Relaxed structures: GaSb/In0.75Al0.125Ga0.125As on GaSb(001)

Each layer is strained to the substrate's lattice, and an alloy is one quasirandom cell.

Bulk In0.75Al0.125Ga0.125As, strained in its (001) plane (2 Al, 16 As, 2 Ga and 12 In atoms), relaxed in r2SCAN+rVV10:
32
Lattice="8.6394 0 0 0 8.6394 0 0 0 11.665" pbc="T T T"
Ga 4.358 4.36 0.738
In 8.607 4.359 0.729
Al 4.352 8.606 0.736
In 8.604 8.6 0.73
As 2.26 4.331 2.074
As 2.259 8.629 2.068
As 6.384 4.414 2.187
As 6.377 8.542 2.18
In 2.196 2.158 3.589
In 6.445 2.156 3.596
In 2.188 6.482 3.587
Ga 6.436 6.481 3.584
As 4.416 6.479 5.017
As 8.531 6.478 4.956
As 4.329 2.158 5.135
As 8.63 2.159 5.072
In 4.357 4.357 6.569
In 8.596 4.356 6.552
In 4.356 8.6 6.571
In 8.595 8.601 6.553
As 2.164 4.329 8.018
As 2.163 8.63 8.019
As 6.469 4.421 8.139
As 6.468 8.536 8.141
In 2.209 2.161 9.534
In 6.445 2.161 9.536
In 2.201 6.478 9.528
Al 6.448 6.477 9.535
As 8.543 6.48 10.847
As 8.638 2.16 10.966
As 4.421 6.485 11.018
As 4.342 2.161 11.136

A superlattice of the two layers (3 Al, 24 As, 28 Ga, 17 In and 24 Sb atoms), relaxed in r2SCAN:
96
Lattice="8.6394 0 0 0 8.6394 0 0 0 35.8384" pbc="T T T"
Ga 8.62 4.331 0.716
Ga 8.621 8.628 0.716
Ga 4.336 4.332 0.778
Ga 4.336 8.627 0.779
Sb 6.494 0.002 2.294
Sb 2.144 4.341 2.255
Sb 6.493 4.317 2.293
Sb 2.144 8.617 2.256
Ga 2.149 2.159 3.77
Ga 6.487 2.16 3.815
Ga 2.15 6.479 3.808
Ga 6.488 6.479 3.812
Sb 0.009 2.16 5.334
Sb 4.308 2.16 5.32
Sb 0.001 6.479 5.346
Sb 4.318 6.479 5.331
Ga 0.003 0.002 6.866
Ga 4.316 0.002 6.861
Ga 0.003 4.317 6.867
Ga 4.316 4.317 6.862
Sb 2.158 -0.001 8.397
Sb 6.481 0.001 8.392
Sb 2.158 4.319 8.397
Sb 6.481 4.318 8.393
Ga 2.155 2.159 9.926
Ga 6.484 2.159 9.925
Ga 2.155 6.479 9.928
Ga 6.484 6.479 9.927
Sb 4.319 2.159 11.439
Sb 4.318 6.48 11.446
Sb 0 2.159 11.468
Sb 0.002 6.48 11.474
Ga 0.002 0.003 13.013
Ga 4.318 0.004 12.966
Ga 0.002 4.316 13.01
Ga 4.318 4.315 12.965
Sb 2.187 0.011 14.526
Sb 6.453 0.003 14.514
Sb 2.185 4.308 14.522
Sb 6.455 4.316 14.51
Ga 6.434 2.162 16.049
Ga 2.209 6.476 16.037
Ga 6.434 6.477 16.036
Ga 2.211 2.163 16.085
Sb 8.623 2.162 17.502
Sb 0.003 6.478 17.46
Sb 4.32 6.483 17.641
Sb 4.345 2.162 17.685
Ga 4.341 4.343 19.211
In 8.618 4.341 19.216
Al 4.335 8.622 19.242
In 8.615 8.619 19.213
As 2.252 0.01 20.589
As 2.259 4.31 20.585
As 6.38 4.415 20.661
As 6.382 8.541 20.665
In 2.195 2.162 22.129
In 6.444 2.16 22.097
In 2.186 6.477 22.086
Ga 6.437 6.477 22.083
As 4.416 6.479 23.521
As 8.532 6.477 23.462
As 8.62 2.16 23.591
As 4.339 2.159 23.656
In 4.36 4.362 25.09
In 8.592 4.36 25.071
In 4.359 8.596 25.09
In 8.592 8.598 25.069
As 2.163 4.329 26.537
As 2.162 8.63 26.538
As 6.47 4.423 26.664
As 6.47 8.535 26.664
In 2.208 2.161 28.062
In 6.448 2.161 28.065
In 2.201 6.479 28.052
Al 6.451 6.478 28.061
As 8.542 6.48 29.377
As 8.637 2.16 29.503
As 4.424 6.487 29.541
As 4.343 2.161 29.666
Ga 4.363 4.365 30.935
In 8.605 4.364 30.933
Al 4.356 8.604 30.932
In 8.601 8.597 30.934
As 2.265 4.344 32.27
As 2.265 8.617 32.262
As 6.381 4.42 32.401
As 6.373 8.538 32.394
In 2.203 2.158 33.758
In 6.439 2.156 33.805
In 2.196 6.482 33.805
Ga 6.432 6.481 33.819
As 8.541 6.478 35.191
As 0.01 2.16 35.256
As 4.309 2.159 35.349
As 4.411 6.48 35.284
